Relaxed surfaces of TbPt2Sn (P63/mmc)

Miller indices refer to the conventional cell with roughly a = 4.5 Å, c = 9.1 Å. A slab's termination, or an adsorbate's site, needn't be the most stable one. Unless it was free, the lattice is the bulk crystal's, which may come from another functional.

A (0001) slab with Pt2Sn3 beyond the crystal's formula (6 Pt, 5 Sn and 2 Tb atoms), relaxed in r2SCAN:
13
Lattice="4.5287 0 0 -2.2644 3.922 0 0 0 29.03" pbc="T T F"
Sn 0 2.615 7.912
Pt 2.264 1.307 9.139
Sn 0 0 10.024
Pt 0 2.615 10.828
Tb 2.264 1.307 12.231
Pt 0 2.615 13.711
Sn 0 0 14.515
Pt 2.264 1.307 15.319
Tb 0 2.615 16.799
Pt 2.264 1.307 18.202
Sn 0 0 19.006
Pt 0 2.615 19.891
Sn 2.264 1.307 21.118

A (0001) slab with Sn2 beyond the crystal's formula (12 Pt, 8 Sn and 6 Tb atoms), relaxed in r2SCAN:
26
Lattice="4.5287 0 0 0 7.844 0 0 0 29.03" pbc="T T F"
Sn 0 2.611 7.861
Tb 2.264 6.552 7.939
Pt 0 5.214 9.032
Pt 2.264 1.324 9.088
Sn 0 0.003 9.984
Sn 2.264 3.927 10.067
Pt 0 2.639 10.767
Pt 2.264 6.523 10.816
Tb 2.264 1.299 12.219
Tb 0 5.238 12.27
Pt 0 2.616 13.686
Pt 2.264 6.534 13.746
Sn 0 0 14.515
Sn 2.264 3.922 14.515
Pt 2.264 1.31 15.284
Pt 0 5.228 15.344
Tb 0 2.606 16.76
Tb 2.264 6.545 16.811
Pt 2.264 1.321 18.214
Pt 0 5.205 18.263
Sn 2.264 3.917 18.963
Sn 0 7.841 19.046
Pt 2.264 6.52 19.942
Pt 0 2.63 19.998
Tb 2.264 1.292 21.091
Sn 0 5.233 21.169

A (0001) slab with Sn beyond the crystal's formula (6 Pt, 4 Sn and 3 Tb atoms), relaxed in r2SCAN:
13
Lattice="4.5287 0 0 -2.2644 3.922 0 0 0 29.03" pbc="T T F"
Sn 0 0 7.877
Pt 0 2.615 8.516
Tb 2.264 1.307 9.951
Pt 0 2.615 11.468
Sn 0 0 12.22
Pt 2.264 1.307 13.054
Tb 0 2.615 14.515
Pt 2.264 1.307 15.976
Sn 0 0 16.81
Pt 0 2.615 17.562
Tb 2.264 1.307 19.079
Pt 0 2.615 20.514
Sn 0 0 21.153

A (0001) slab with Pt2Sn2 beyond the crystal's formula (10 Pt, 6 Sn and 4 Tb atoms), relaxed in r2SCAN:
20
Lattice="4.5287 0 0 0 7.844 0 0 0 26.0908" pbc="T T F"
Pt 2.264 1.294 8.092
Sn 0 7.741 8.353
Sn 2.264 3.917 8.615
Pt 0 2.623 9.295
Pt 2.264 6.496 9.265
Tb 0 5.254 10.726
Tb 2.264 1.298 10.828
Pt 2.264 6.529 12.209
Pt 0 2.622 12.253
Sn 0 0 13.045
Sn 2.264 3.922 13.045
Pt 0 5.222 13.838
Pt 2.264 1.315 13.882
Tb 2.264 6.546 15.263
Tb 0 2.59 15.365
Pt 2.264 1.348 16.826
Pt 0 5.221 16.796
Sn 2.264 3.927 17.475
Sn 0 0.103 17.738
Pt 2.264 6.55 17.999

A (0001) slab with Pt4Sn4 beyond the crystal's formula (12 Pt, 8 Sn and 4 Tb atoms), relaxed in r2SCAN:
24
Lattice="4.5287 0 0 0 7.844 0 0 0 29.03" pbc="T T F"
Sn 2.264 6.563 8.01
Pt 2.264 1.207 9.315
Pt 0 5.324 9.298
Sn 2.264 3.858 9.765
Sn 0 0.05 10.015
Pt 0 2.659 10.706
Pt 2.264 6.484 10.898
Tb 2.264 1.326 12.217
Tb 0 5.201 12.246
Pt 0 2.61 13.68
Pt 2.264 6.537 13.725
Sn 0 0 14.515
Sn 2.264 3.922 14.515
Pt 2.264 1.307 15.305
Pt 0 5.234 15.35
Tb 0 2.643 16.784
Tb 2.264 6.518 16.813
Pt 2.264 1.36 18.132
Pt 0 5.185 18.324
Sn 0 7.794 19.015
Sn 2.264 3.986 19.265
Pt 0 2.52 19.732
Pt 2.264 6.637 19.715
Sn 2.264 1.281 21.02

A (0001) slab with Tb beyond the crystal's formula (6 Pt, 3 Sn and 4 Tb atoms), relaxed in r2SCAN:
13
Lattice="4.5287 0 0 -2.2644 3.922 0 0 0 29.03" pbc="T T F"
Tb 0 2.615 7.879
Pt 2.264 1.307 9.004
Sn 0 0 9.983
Pt 0 2.615 10.781
Tb 2.264 1.307 12.242
Pt 0 2.615 13.724
Sn 0 0 14.515
Pt 2.264 1.307 15.306
Tb 0 2.615 16.788
Pt 2.264 1.307 18.249
Sn 0 0 19.047
Pt 0 2.615 20.026
Tb 2.264 1.307 21.151
